Relaxed surfaces of V2FeB2 (P4/mbm)

Miller indices refer to the conventional cell with roughly a = 5.5 Å, c = 3.1 Å. A slab's termination, or an adsorbate's site, needn't be the most stable one. Unless it was free, the lattice is the bulk crystal's, which may come from another functional.

A (001) slab (12 B, 6 Fe and 12 V atoms), relaxed in r2SCAN with the first 14 atoms held:
30
Lattice="5.56 0 0 0 5.56 0 0 0 22.1405" pbc="T T F"
V 1.8 0.98 6.097
V 4.58 1.8 6.097
V 0.98 3.76 6.097
V 3.76 4.58 6.097
Fe 0 0 7.469
B 3.407 0.627 7.543
B 0.627 2.153 7.543
Fe 2.78 2.78 7.471
B 4.933 3.407 7.543
B 2.153 4.933 7.543
V 1.79 0.99 9.062
V 4.57 1.79 9.062
V 0.99 3.77 9.062
V 3.77 4.57 9.062
Fe 0 0 10.557
B 3.4 0.62 10.579
B 0.62 2.16 10.579
Fe 2.78 2.78 10.557
B 4.94 3.4 10.579
B 2.16 4.94 10.579
V 1.773 1.007 12.104
V 4.553 1.773 12.104
V 1.007 3.787 12.104
V 3.787 4.553 12.104
B 3.384 0.604 13.505
B 0.604 2.176 13.505
B 4.956 3.384 13.505
B 2.176 4.956 13.505
Fe 0 0 13.69
Fe 2.78 2.78 13.69

A (001) slab with H added as an adsorbate (24 B, 12 Fe, 1 H and 24 V atoms, net moment 0.8 μB), relaxed in r2SCAN with the first 32 atoms held:
61
Lattice="5.56 5.56 0 -5.56 5.56 0 0 0 22.1405" pbc="T T F"
Fe 0 0 5.944
Fe -2.78 2.78 5.943
Fe 2.78 2.78 5.943
Fe 0 5.56 5.944
B 0.604 2.175 6.13
B -0.604 3.385 6.13
B -3.385 4.956 6.13
B 2.175 4.956 6.13
B -2.175 6.164 6.13
B 3.385 6.164 6.13
B 0.604 7.735 6.13
B -0.604 8.945 6.13
V -1.007 1.773 7.532
V 1.007 3.787 7.532
V -1.773 4.553 7.532
V 3.787 4.553 7.532
V -3.787 6.567 7.532
V 1.773 6.567 7.532
V -1.007 7.333 7.532
V 1.007 9.347 7.532
Fe 0 0 9.062
B 0.623 2.157 9.062
Fe -2.78 2.78 9.062
Fe 2.78 2.78 9.062
B -0.623 3.403 9.062
B -3.403 4.937 9.062
B 2.157 4.937 9.062
Fe 0 5.56 9.062
B -2.157 6.183 9.062
B 3.403 6.183 9.062
B 0.623 7.717 9.062
B -0.623 8.963 9.062
V -0.991 1.794 10.581
V 0.985 3.763 10.574
V -1.792 4.568 10.58
V 3.772 4.569 10.575
V -3.772 6.548 10.577
V 1.795 6.557 10.58
V -0.99 7.351 10.572
V 0.99 9.326 10.575
B 2.149 4.926 12.045
B 0.623 2.143 12.108
Fe 2.778 2.786 12.098
B -0.595 3.423 12.123
B -3.41 4.923 12.086
Fe 0.004 5.584 12.1
B -2.165 6.191 12.094
B 3.41 6.175 12.098
B 0.635 7.736 12.112
B -0.644 8.957 12.096
Fe 0.009 11.107 12.099
Fe -2.766 2.78 12.153
V 1.757 6.479 13.54
V 0.942 9.361 13.549
V -0.997 1.772 13.555
V 1.035 3.775 13.563
V -1.807 4.567 13.556
V 3.73 4.572 13.56
V -3.773 6.516 13.561
V -1.003 7.336 13.552
H 2.159 4.979 14.627

A (001) slab with H added as an adsorbate (24 B, 12 Fe, 1 H and 24 V atoms, net moment 0.8 μB), relaxed in r2SCAN with the first 32 atoms held:
61
Lattice="5.56 5.56 0 -5.56 5.56 0 0 0 22.1405" pbc="T T F"
Fe 0 0 5.944
Fe -2.78 2.78 5.943
Fe 2.78 2.78 5.943
Fe 0 5.56 5.944
B 0.604 2.175 6.13
B -0.604 3.385 6.13
B -3.385 4.956 6.13
B 2.175 4.956 6.13
B -2.175 6.164 6.13
B 3.385 6.164 6.13
B 0.604 7.735 6.13
B -0.604 8.945 6.13
V -1.007 1.773 7.532
V 1.007 3.787 7.532
V -1.773 4.553 7.532
V 3.787 4.553 7.532
V -3.787 6.567 7.532
V 1.773 6.567 7.532
V -1.007 7.333 7.532
V 1.007 9.347 7.532
Fe 0 0 9.062
B 0.623 2.157 9.062
Fe -2.78 2.78 9.062
Fe 2.78 2.78 9.062
B -0.623 3.403 9.062
B -3.403 4.937 9.062
B 2.157 4.937 9.062
Fe 0 5.56 9.062
B -2.157 6.183 9.062
B 3.403 6.183 9.062
B 0.623 7.717 9.062
B -0.623 8.963 9.062
V -0.988 1.788 10.575
V 0.988 3.772 10.575
V -1.796 4.571 10.574
V 3.77 4.572 10.573
V -3.764 6.549 10.574
V 1.79 6.548 10.573
V -0.991 7.353 10.582
V 0.991 9.327 10.582
Fe 0.007 0.023 12.107
B 0.65 2.171 12.096
B -0.65 3.389 12.096
B -3.391 4.928 12.09
B 2.149 4.943 12.079
Fe -0.007 5.537 12.107
B -2.169 6.192 12.09
B 3.411 6.177 12.079
B 0.606 7.686 12.123
Fe 2.763 8.326 12.112
Fe -2.763 8.354 12.112
B -0.606 8.994 12.123
V -1.778 4.597 13.544
V 3.734 4.592 13.543
V -3.782 6.523 13.544
V 1.826 6.528 13.543
V -0.965 1.779 13.56
V 0.965 3.781 13.56
V -1.03 7.353 13.562
V 1.03 9.327 13.562
H 0 2.78 14.766

A (001) slab with S added as an adsorbate (24 B, 12 Fe, 1 S and 24 V atoms, net moment 0.2 μB), relaxed in r2SCAN with the first 32 atoms held:
61
Lattice="5.56 5.56 0 -5.56 5.56 0 0 0 22.1405" pbc="T T F"
Fe 0 0 5.944
Fe -2.78 2.78 5.943
Fe 2.78 2.78 5.943
Fe 0 5.56 5.944
B 0.604 2.175 6.13
B -0.604 3.385 6.13
B -3.385 4.956 6.13
B 2.175 4.956 6.13
B -2.175 6.164 6.13
B 3.385 6.164 6.13
B 0.604 7.735 6.13
B -0.604 8.945 6.13
V -1.007 1.773 7.532
V 1.007 3.787 7.532
V -1.773 4.553 7.532
V 3.787 4.553 7.532
V -3.787 6.567 7.532
V 1.773 6.567 7.532
V -1.007 7.333 7.532
V 1.007 9.347 7.532
Fe 0 0 9.062
B 0.623 2.157 9.062
Fe -2.78 2.78 9.062
Fe 2.78 2.78 9.062
B -0.623 3.403 9.062
B -3.403 4.937 9.062
B 2.157 4.937 9.062
Fe 0 5.56 9.062
B -2.157 6.183 9.062
B 3.403 6.183 9.062
B 0.623 7.717 9.062
B -0.623 8.963 9.062
V -0.991 1.793 10.579
V 0.984 3.773 10.573
V -1.791 4.569 10.581
V 3.772 4.579 10.573
V -3.77 6.542 10.579
V 1.789 6.546 10.581
V -0.981 7.346 10.576
V 0.991 9.329 10.576
Fe -2.774 8.329 12.019
B 0.635 2.155 12.082
Fe -2.787 2.803 12.108
B -0.613 3.4 12.091
B 2.158 4.912 12.125
B -3.424 4.956 12.121
Fe 0.016 5.558 12.116
Fe 5.541 5.568 12.11
B -2.13 6.167 12.139
B 3.379 6.197 12.121
B 0.614 7.712 12.083
B -0.616 8.974 12.082
V -0.962 1.766 13.538
V 0.994 3.711 13.55
V -1.002 7.418 13.546
V 0.989 9.311 13.536
V -1.78 4.508 13.564
V 3.773 4.527 13.556
V -3.755 6.605 13.568
V 1.739 6.554 13.562
S 2.781 2.784 14.902
